Relaxed surfaces of Rh2AgSn (Fm-3m)

Miller indices refer to the conventional cell with roughly a = 6.3 Å. A slab's termination, or an adsorbate's site, needn't be the most stable one. Unless it was free, the lattice is the bulk crystal's, which may come from another functional.

A (110) slab (4 Ag, 8 Rh and 4 Sn atoms), relaxed in RPBE:
16
Lattice="4.5545 0 0 0 6.4411 0 0 0 21.2318" pbc="T T F"
Ag 0 0 6.927
Sn 0 3.221 7.178
Rh 2.277 1.625 7.354
Rh 2.277 4.816 7.354
Rh 0 1.583 9.402
Rh 0 4.858 9.402
Sn 2.277 0 9.539
Ag 2.277 3.221 9.554
Ag 0 0 11.678
Sn 0 3.221 11.692
Rh 2.277 1.637 11.829
Rh 2.277 4.804 11.829
Rh 0 1.595 13.878
Rh 0 4.846 13.878
Sn 2.277 0 14.054
Ag 2.277 3.221 14.305

A (110) slab with H2O added as an adsorbate (8 Ag, 2 H, 1 O, 16 Rh and 8 Sn atoms), relaxed in RPBE with the first 16 atoms held:
35
Lattice="4.5545 6.4411 0 -4.5545 6.4411 0 0 0 21.2318" pbc="T T F"
Ag 0 0 5.677
Ag 0 6.441 5.677
Sn 0 3.221 5.928
Sn 0 9.662 5.928
Rh -2.277 4.816 6.104
Rh 2.277 4.816 6.104
Rh -2.277 8.066 6.104
Rh 2.277 8.066 6.104
Rh 0 1.583 8.152
Rh 0 4.858 8.152
Rh 0 8.024 8.152
Rh 0 11.299 8.152
Ag -2.277 3.221 8.304
Ag 2.277 3.221 8.304
Sn -2.277 6.441 8.289
Sn 2.277 6.441 8.289
Ag 0.002 0.021 10.448
Ag 0.001 6.44 10.424
Sn 0.002 9.658 10.435
Sn 0.001 3.207 10.468
Rh -2.279 4.805 10.566
Rh 2.282 4.805 10.565
Rh -2.281 8.079 10.577
Rh 2.285 8.079 10.574
Rh 0 4.848 12.63
Rh 0.005 8.032 12.622
Rh 0.005 11.277 12.615
Rh 0.001 1.58 12.723
Sn -2.265 6.435 12.791
Sn 2.269 6.431 12.783
Ag -2.261 9.67 13.024
Ag 2.267 9.67 13.027
H -0.018 2.876 15.246
O 0.058 1.911 15.361
H -0.84 1.633 15.608

A (110) slab with NH3 added as an adsorbate (8 Ag, 3 H, 1 N, 16 Rh and 8 Sn atoms), relaxed in RPBE with the first 16 atoms held:
36
Lattice="4.5545 6.4411 0 -4.5545 6.4411 0 0 0 21.2318" pbc="T T F"
Ag 0 0 5.677
Ag 0 6.441 5.677
Sn 0 3.221 5.928
Sn 0 9.662 5.928
Rh -2.277 4.816 6.104
Rh 2.277 4.816 6.104
Rh -2.277 8.066 6.104
Rh 2.277 8.066 6.104
Rh 0 1.583 8.152
Rh 0 4.858 8.152
Rh 0 8.024 8.152
Rh 0 11.299 8.152
Ag -2.277 3.221 8.304
Ag 2.277 3.221 8.304
Sn -2.277 6.441 8.289
Sn 2.277 6.441 8.289
Ag 4.554 6.441 10.42
Sn -0.001 9.669 10.43
Sn -0.001 3.238 10.488
Ag -0.001 6.406 10.469
Rh -2.263 4.801 10.572
Rh 2.262 4.8 10.572
Rh -2.27 8.079 10.558
Rh 2.268 8.079 10.557
Rh -0.002 1.586 12.633
Rh -0.003 8.061 12.614
Rh -0.004 11.288 12.617
Rh -0.002 4.905 12.838
Sn -2.302 6.456 12.773
Sn 2.297 6.458 12.772
Ag -2.273 9.652 13.025
Ag 2.267 9.654 13.022
N 0.01 4.713 15.078
H -0.127 3.73 15.32
H 0.897 5.019 15.479
H -0.739 5.257 15.507

A (110) slab with NH3 added as an adsorbate (8 Ag, 3 H, 1 N, 16 Rh and 8 Sn atoms), relaxed in RPBE with the first 16 atoms held:
36
Lattice="4.5545 6.4411 0 -4.5545 6.4411 0 0 0 21.2318" pbc="T T F"
Ag 0 0 5.677
Ag 0 6.441 5.677
Sn 0 3.221 5.928
Sn 0 9.662 5.928
Rh -2.277 4.816 6.104
Rh 2.277 4.816 6.104
Rh -2.277 8.066 6.104
Rh 2.277 8.066 6.104
Rh 0 1.583 8.152
Rh 0 4.858 8.152
Rh 0 8.024 8.152
Rh 0 11.299 8.152
Ag -2.277 3.221 8.304
Ag 2.277 3.221 8.304
Sn -2.277 6.441 8.289
Sn 2.277 6.441 8.289
Sn 0 3.221 10.443
Ag -4.553 6.441 10.423
Ag 0.001 6.441 10.423
Sn 0.002 9.662 10.442
Rh -2.276 4.802 10.568
Rh 2.279 4.782 10.609
Rh -2.276 8.1 10.609
Rh 2.279 8.08 10.568
Rh -0.017 1.59 12.621
Rh -0.017 4.851 12.621
Rh 0.023 8.031 12.62
Rh 0.023 11.292 12.62
Sn -2.274 6.436 12.793
Sn 2.28 6.446 12.793
Ag -2.274 3.221 13.065
Ag -2.274 9.662 13.129
N -2.2 9.662 15.633
H -1.227 9.662 15.945
H 1.899 4.046 16.025
H -2.656 8.836 16.025
